Relaxed crystal structures

CaPd3P (Aea2), relaxed in r2SCAN+rVV10:
{"group": "Aea2", "cell": {"a": 8.857, "b": 9.098, "c": 8.729}, "sites": [["Ca", "4a", 0, 0, 0], ["Ca", "4a", 0, 0, 0.4496], ["Pd", "8b", 0.0446, 0.2186, 0.709], ["Pd", "8b", 0.2161, 0.2522, 0.9811], ["Pd", "8b", 0.2215, 0.4492, 0.2299], ["P", "8b", 0.1928, 0.1855, 0.2405]]}

GePN3 (Cc), relaxed in r2SCAN+rVV10:
{"group": "Cc", "cell": {"a": 9.299, "b": 5.354, "c": 4.767, "beta": 88.62}, "sites": [["Ge", "4a", 0.175, 0.1714, 0.28], ["P", "4a", 0.8487, 0.1611, 0.2613], ["N", "4a", 0.2235, 0.1458, 0.6497], ["N", "4a", 0.805, 0.1088, 0.6012], ["N", "4a", 1.0014, 0.2554, 0.1835]]}

GePN3 (Pna21), relaxed in r2SCAN+rVV10:
{"group": "Pna2_1", "cell": {"a": 5.26, "b": 9.339, "c": 4.794}, "sites": [["Ge", "4a", 0.1487, 0.1535, 0.28], ["P", "4a", 0.1833, 0.8312, 0.287], ["N", "4a", 0.1051, 0.2128, 0.6514], ["N", "4a", 0.157, 0.796, 0.619], ["N", "4a", 0.2602, 0.9834, 0.1887]]}

TiPN3 (Pm), relaxed in r2SCAN+rVV10:
{"group": "Pm", "cell": {"a": 4.948, "b": 2.824, "c": 5.02, "beta": 115.72}, "sites": [["Ti", "1a", 0, 0, 0], ["P", "1b", 0.3399, 0.5, 0.6447], ["N", "1a", 0.2149, 0, 0.7442], ["N", "1b", 0.2079, 0.5, 0.2914], ["N", "1b", 0.6989, 0.5, 0.8183]]}

TiPN3 (C2/c), relaxed in r2SCAN+rVV10:
{"group": "C2/c", "cell": {"a": 9.334, "b": 8.625, "c": 4.958, "beta": 101.67}, "sites": [["Ti", "4e", 0, 0.8967, 0.25], ["Ti", "4e", 0, 0.2852, 0.25], ["P", "8f", 0.2996, 0.0873, 0.2067], ["N", "8f", 0.12, 0.0951, 0.1386], ["N", "8f", 0.3799, 0.2351, 0.3695], ["N", "8f", 0.3549, 0.0647, 0.909]]}

GePN3 (C2/c), relaxed in r2SCAN+rVV10:
{"group": "C2/c", "cell": {"a": 9.998, "b": 8.445, "c": 5.23, "beta": 114.37}, "sites": [["Ge", "4e", 0, 0.8922, 0.25], ["Ge", "4e", 0, 0.265, 0.25], ["P", "8f", 0.2957, 0.0846, 0.31], ["N", "8f", 0.1141, 0.0929, 0.1575], ["N", "8f", 0.3896, 0.2451, 0.3572], ["N", "8f", 0.3469, 0.049, 0.6449]]}

GePN3 (C2/c), relaxed in r2SCAN+rVV10:
{"group": "C2/c", "cell": {"a": 9.108, "b": 8.477, "c": 4.868, "beta": 101.87}, "sites": [["Ge", "4e", 0, 0.9016, 0.25], ["Ge", "4e", 0, 0.2789, 0.25], ["P", "8f", 0.3041, 0.0891, 0.2038], ["N", "8f", 0.1167, 0.0915, 0.1327], ["N", "8f", 0.3821, 0.2376, 0.3787], ["N", "8f", 0.3566, 0.0689, 0.8983]]}

BaNi3P (I4mm), relaxed in r2SCAN+rVV10:
{"group": "I4mm", "cell": {"a": 4.065, "c": 9.683}, "sites": [["Ba", "2a", 0, 0, 0], ["Ni", "4b", 0, 0.5, 0.2485], ["P", "2a", 0, 0, 0.3485], ["Ni", "2a", 0, 0, 0.5888]]}

KNi3P (I4mm), relaxed in r2SCAN+rVV10:
{"group": "I4mm", "cell": {"a": 3.903, "c": 9.657}, "sites": [["K", "2a", 0, 0, 0], ["Ni", "4b", 0, 0.5, 0.2481], ["P", "2a", 0, 0, 0.3572], ["Ni", "2a", 0, 0, 0.5871]]}

SiPN3 (Pna21), relaxed in r2SCAN+rVV10:
{"group": "Pna2_1", "cell": {"a": 4.657, "b": 5.247, "c": 9.131}, "sites": [["Si", "4a", 0.3105, 0.4127, 0.175], ["P", "4a", 0.3025, 0.9112, 0.3447], ["N", "4a", 0.6686, 0.3837, 0.2251], ["N", "4a", 0.6461, 0.8664, 0.2949], ["N", "4a", 0.2441, 0.4865, 0.0046]]}
